Relaxed structures from a DFT study of BH adsorbed on Ir(211) precovered with 14.6 F per nm²

They can include metastable forms and reference structures, such as a clean host or a free molecule. Learned potentials proposed many of the starting structures, and made any amorphous part.

A slab (BF16HIr72), relaxed in rev-vdW-DF2 with the first 36 atoms held:
90
Lattice="10.5678 0 0 -2.1136 10.3543 0 0 0 25" pbc="T T F"
Ir 9.511 0.863 6
Ir 7.397 2.589 6
Ir 5.284 4.314 6
Ir 3.17 6.04 6
Ir 1.057 7.766 6
Ir -1.057 9.492 6
Ir 3.523 0 6.788
Ir 1.409 1.726 6.788
Ir -0.705 3.451 6.788
Ir 7.75 5.177 6.788
Ir 5.636 6.903 6.788
Ir 3.523 8.629 6.788
Ir 5.988 0.863 7.575
Ir 3.875 2.589 7.575
Ir 1.761 4.314 7.575
Ir -0.352 6.04 7.575
Ir 8.102 7.766 7.575
Ir 5.988 9.492 7.575
Ir 0 0 8.363
Ir 8.454 1.726 8.363
Ir 6.341 3.451 8.363
Ir 4.227 5.177 8.363
Ir 2.114 6.903 8.363
Ir 0 8.629 8.363
Ir 2.466 0.863 9.151
Ir 0.352 2.589 9.151
Ir 8.806 4.314 9.151
Ir 6.693 6.04 9.151
Ir 4.579 7.766 9.151
Ir 2.466 9.492 9.151
Ir 7.045 0 9.938
Ir 4.932 1.726 9.938
Ir 2.818 3.451 9.938
Ir 0.705 5.177 9.938
Ir -1.409 6.903 9.938
Ir 7.045 8.629 9.938
Ir 9.498 0.845 10.72
Ir 7.381 2.562 10.728
Ir 5.271 4.299 10.719
Ir 3.148 6.019 10.728
Ir 1.042 7.749 10.72
Ir -1.077 9.466 10.726
Ir 1.403 1.717 11.502
Ir 9.856 3.425 11.505
Ir 7.763 5.148 11.467
Ir 5.606 6.91 11.466
Ir 3.499 8.616 11.504
Ir 1.402 10.347 11.501
Ir 3.87 2.582 12.32
Ir -0.348 6.018 12.288
Ir 5.966 9.492 12.288
Ir 5.985 0.864 12.351
Ir 1.764 4.311 12.352
Ir 8.117 7.784 12.352
Ir 0.034 0.041 13.024
Ir 8.484 1.76 13.04
Ir 6.367 3.501 13.04
Ir 4.272 5.213 13.04
Ir 2.142 6.939 13.04
Ir 0.034 8.671 13.024
Ir 6.675 6.017 13.743
Ir 2.48 0.88 13.801
Ir 0.371 2.609 13.808
Ir 8.815 4.322 13.797
Ir 4.587 7.775 13.797
Ir 2.483 9.514 13.808
Ir 4.837 1.655 14.617
Ir 2.769 3.344 14.617
Ir 0.59 5.104 14.61
Ir 4.883 10.227 14.61
Ir 9.001 6.784 14.691
Ir 6.961 8.447 14.694
F 8.248 1.438 15.094
F 6.104 3.232 15.118
F 4.062 4.9 15.118
F 1.875 6.642 15.094
F -0.274 8.316 15.073
F 8.202 10.021 15.074
F 2.108 0.424 15.625
F 0.029 2.161 15.64
F 8.459 3.888 15.645
F 4.231 7.339 15.645
F 2.113 9.088 15.64
B 7.172 6.622 15.704
F 5.892 0.751 16.176
F 3.753 2.438 16.241
F 1.673 4.197 16.175
F -0.496 5.919 16.243
F 5.899 9.324 16.244
H 6.855 6.229 16.786

A slab (BF16HIr72), relaxed in rev-vdW-DF2 with the first 36 atoms held:
90
Lattice="10.5678 0 0 -2.1136 10.3543 0 0 0 25" pbc="T T F"
Ir 9.511 0.863 6
Ir 7.397 2.589 6
Ir 5.284 4.314 6
Ir 3.17 6.04 6
Ir 1.057 7.766 6
Ir -1.057 9.492 6
Ir 3.523 0 6.788
Ir 1.409 1.726 6.788
Ir -0.705 3.451 6.788
Ir 7.75 5.177 6.788
Ir 5.636 6.903 6.788
Ir 3.523 8.629 6.788
Ir 5.988 0.863 7.575
Ir 3.875 2.589 7.575
Ir 1.761 4.314 7.575
Ir -0.352 6.04 7.575
Ir 8.102 7.766 7.575
Ir 5.988 9.492 7.575
Ir 0 0 8.363
Ir 8.454 1.726 8.363
Ir 6.341 3.451 8.363
Ir 4.227 5.177 8.363
Ir 2.114 6.903 8.363
Ir 0 8.629 8.363
Ir 2.466 0.863 9.151
Ir 0.352 2.589 9.151
Ir 8.806 4.314 9.151
Ir 6.693 6.04 9.151
Ir 4.579 7.766 9.151
Ir 2.466 9.492 9.151
Ir 7.045 0 9.938
Ir 4.932 1.726 9.938
Ir 2.818 3.451 9.938
Ir 0.705 5.177 9.938
Ir -1.409 6.903 9.938
Ir 7.045 8.629 9.938
Ir 9.498 0.842 10.723
Ir 7.379 2.572 10.723
Ir 5.261 4.292 10.729
Ir 3.152 6.012 10.73
Ir 1.033 7.742 10.73
Ir -1.075 9.464 10.729
Ir 1.418 1.684 11.448
Ir 9.856 3.443 11.449
Ir 7.707 5.178 11.447
Ir 5.622 6.892 11.505
Ir 3.521 8.626 11.496
Ir 1.401 10.338 11.505
Ir 5.984 0.864 12.335
Ir 3.863 2.589 12.34
Ir 8.104 7.754 12.34
Ir 5.99 9.487 12.335
Ir 1.761 4.334 12.353
Ir -0.333 6.044 12.353
Ir 0.024 0.06 13.042
Ir 8.482 1.76 13.04
Ir 6.395 3.487 13.042
Ir 4.266 5.217 13.04
Ir 2.16 6.96 13.02
Ir 0.031 8.675 13.041
Ir 2.461 0.888 13.802
Ir 0.347 2.58 13.793
Ir 8.799 4.307 13.794
Ir 6.719 6.04 13.802
Ir 4.597 7.787 13.797
Ir 2.483 9.514 13.797
Ir 4.848 1.639 14.613
Ir 2.722 3.327 14.62
Ir 9.056 6.784 14.62
Ir 6.977 8.53 14.613
Ir 4.857 10.264 14.616
Ir 0.562 5.003 14.741
F 1.842 6.571 15.032
F 6.182 3.162 15.113
F 4.009 4.89 15.077
F -0.238 8.357 15.077
F 8.201 10.142 15.113
F 8.248 1.472 15.156
B 9.837 3.417 15.386
F 2.102 0.465 15.648
F 6.375 5.604 15.648
F 4.22 7.342 15.622
F 2.122 9.055 15.622
F 5.871 0.716 16.206
F 3.784 2.446 16.221
F 7.98 7.649 16.221
F 5.868 9.347 16.206
F 1.728 4.177 16.299
F -0.481 5.979 16.299
H 9.594 3.122 16.515

A slab (F16Ir72), relaxed in rev-vdW-DF2 with the first 36 atoms held:
88
Lattice="10.5678 0 0 -2.1136 10.3543 0 0 0 25" pbc="T T F"
Ir 9.511 0.863 6
Ir 7.397 2.589 6
Ir 5.284 4.314 6
Ir 3.17 6.04 6
Ir 1.057 7.766 6
Ir -1.057 9.492 6
Ir 3.523 0 6.788
Ir 1.409 1.726 6.788
Ir -0.705 3.451 6.788
Ir 7.75 5.177 6.788
Ir 5.636 6.903 6.788
Ir 3.523 8.629 6.788
Ir 5.988 0.863 7.575
Ir 3.875 2.589 7.575
Ir 1.761 4.314 7.575
Ir -0.352 6.04 7.575
Ir 8.102 7.766 7.575
Ir 5.988 9.492 7.575
Ir 0 0 8.363
Ir 8.454 1.726 8.363
Ir 6.341 3.451 8.363
Ir 4.227 5.177 8.363
Ir 2.114 6.903 8.363
Ir 0 8.629 8.363
Ir 2.466 0.863 9.151
Ir 0.352 2.589 9.151
Ir 8.806 4.314 9.151
Ir 6.693 6.04 9.151
Ir 4.579 7.766 9.151
Ir 2.466 9.492 9.151
Ir 7.045 0 9.938
Ir 4.932 1.726 9.938
Ir 2.818 3.451 9.938
Ir 0.705 5.177 9.938
Ir -1.409 6.903 9.938
Ir 7.045 8.629 9.938
Ir 9.5 0.847 10.725
Ir 7.382 2.564 10.729
Ir 5.268 4.295 10.721
Ir 3.15 6.02 10.729
Ir 1.043 7.751 10.725
Ir -1.079 9.464 10.729
Ir 1.396 1.71 11.505
Ir 9.856 3.427 11.507
Ir 7.748 5.15 11.469
Ir 5.611 6.896 11.469
Ir 3.5 8.617 11.507
Ir 1.397 10.339 11.504
Ir 5.983 0.868 12.349
Ir 3.872 2.585 12.322
Ir -0.345 6.018 12.282
Ir 8.115 7.782 12.314
Ir 5.966 9.495 12.282
Ir 1.768 4.31 12.35
Ir 8.485 1.763 13.046
Ir 6.37 3.503 13.04
Ir 4.273 5.216 13.04
Ir 2.145 6.94 13.046
Ir 0.031 0.042 13.051
Ir 0.035 8.668 13.05
Ir 2.48 0.88 13.802
Ir 0.369 2.609 13.809
Ir 8.799 4.347 13.796
Ir 6.72 6.072 13.754
Ir 4.614 7.765 13.796
Ir 2.484 9.511 13.809
Ir 4.84 1.658 14.617
Ir 2.772 3.347 14.617
Ir 0.582 5.107 14.605
Ir 9.028 6.81 14.576
Ir 6.981 8.478 14.58
Ir 4.888 10.219 14.605
F 8.246 1.439 15.098
F 6.102 3.247 15.111
F 4.077 4.902 15.111
F 1.876 6.64 15.098
F -0.292 8.35 15.11
F 8.239 10.01 15.111
F 2.126 0.446 15.635
F 0.023 2.173 15.642
F 8.431 3.923 15.64
F 4.272 7.318 15.64
F 2.126 9.084 15.642
F 5.905 0.743 16.17
F 3.76 2.447 16.24
F 1.661 4.209 16.17
F -0.585 5.953 16.199
F 5.949 9.244 16.2
